Relaxed point defects in Tc2Zr (Fd-3m)

Each is one defect in a periodic cell, named by the atoms that it adds and removes. Nearby atoms may have rearranged, and its site needn't be the most stable one. Unless it was free, the lattice is the bulk crystal's, which may come from another functional.

One Zr vacancy (Tc32Zr15), relaxed in r2SCAN:
47
Lattice="7.4164 0 -7.4164 -7.4164 -7.4164 0 0 7.4164 -7.4164" pbc="T T T"
Tc 1.856 1.856 -14.817
Tc 3.707 3.707 -14.817
Tc 1.856 0.016 -12.977
Tc 0.016 1.856 -12.977
Tc 5.546 3.707 -12.977
Tc 3.707 5.546 -12.977
Zr -0.927 -0.927 -12.045
Tc 3.707 0.016 -11.126
Tc 5.546 1.856 -11.126
Tc 0.016 3.707 -11.126
Tc 1.856 5.546 -11.126
Zr 1.003 1.003 -10.273
Zr 4.56 4.56 -10.273
Tc -0.003 -1.851 -9.267
Tc -1.851 -0.003 -9.267
Tc 3.707 1.856 -9.287
Tc 1.856 3.707 -9.287
Zr -0.927 -4.628 -8.343
Zr -4.628 -0.927 -8.343
Zr 2.774 -0.927 -8.343
Zr -0.927 2.774 -8.343
Tc -1.851 -1.851 -7.42
Tc -0.003 -0.003 -7.42
Tc 1.858 1.858 -7.411
Tc 3.705 3.705 -7.411
Zr 4.629 0.933 -6.483
Zr 0.933 4.629 -6.483
Zr 1.003 -2.857 -6.414
Zr -2.857 1.003 -6.414
Tc -1.86 -3.712 -5.559
Tc -3.712 -1.86 -5.559
Tc 1.858 0.006 -5.559
Tc 0.006 1.858 -5.559
Zr -4.635 -4.635 -4.635
Zr -0.927 -0.927 -4.642
Tc -1.86 -5.559 -3.712
Tc -5.559 -1.86 -3.712
Tc 3.705 0.006 -3.712
Tc 0.006 3.705 -3.712
Zr -2.787 -2.787 -2.787
Zr 0.933 0.933 -2.787
Tc -3.712 -5.559 -1.86
Tc -5.559 -3.712 -1.86
Tc -0.01 -1.844 -1.844
Tc -1.844 -0.01 -1.844
Tc -1.844 -1.844 -0.01
Tc -0.01 -0.01 -0.01

One Tc vacancy (Tc31Zr16), relaxed in r2SCAN:
47
Lattice="7.4164 0 -7.4164 -7.4164 -7.4164 0 0 7.4164 -7.4164" pbc="T T T"
Tc 5.646 5.646 -14.814
Tc 5.55 3.717 -12.997
Tc 3.717 5.55 -12.997
Zr 2.744 2.744 -12.089
Zr -0.923 -0.923 -12.04
Tc 5.55 1.836 -11.115
Tc 1.836 5.55 -11.115
Zr 0.92 0.92 -10.207
Zr 4.61 4.61 -10.223
Tc -0.002 -1.863 -9.28
Tc -1.863 -0.002 -9.28
Tc 3.717 1.836 -9.283
Tc 1.836 3.717 -9.283
Tc 5.646 0.019 -9.187
Tc 0.019 5.646 -9.187
Zr -0.923 -4.624 -8.339
Zr -4.624 -0.923 -8.339
Zr 2.791 -0.92 -8.336
Zr -0.92 2.791 -8.336
Tc -1.863 -1.863 -7.419
Tc 0 0 -7.416
Tc 1.863 1.863 -7.414
Tc 3.708 3.708 -7.416
Zr 0.92 -2.791 -6.497
Zr -2.791 0.92 -6.497
Zr 4.624 0.923 -6.494
Zr 0.923 4.624 -6.494
Tc -0.019 -5.646 -5.646
Tc -5.646 -0.019 -5.646
Tc 1.863 0.002 -5.553
Tc 0.002 1.863 -5.553
Tc -1.836 -3.717 -5.55
Tc -3.717 -1.836 -5.55
Zr -4.61 -4.61 -4.61
Zr -0.92 -0.92 -4.626
Tc -1.836 -5.55 -3.717
Tc 0 -3.708 -3.708
Tc -5.55 -1.836 -3.717
Tc -3.708 0 -3.708
Tc 3.708 0 -3.708
Tc 0 3.708 -3.708
Zr 0.923 0.923 -2.792
Zr -2.744 -2.744 -2.744
Tc -3.717 -5.55 -1.836
Tc -5.55 -3.717 -1.836
Tc -5.646 -5.646 -0.019
Tc -3.708 -3.708 0
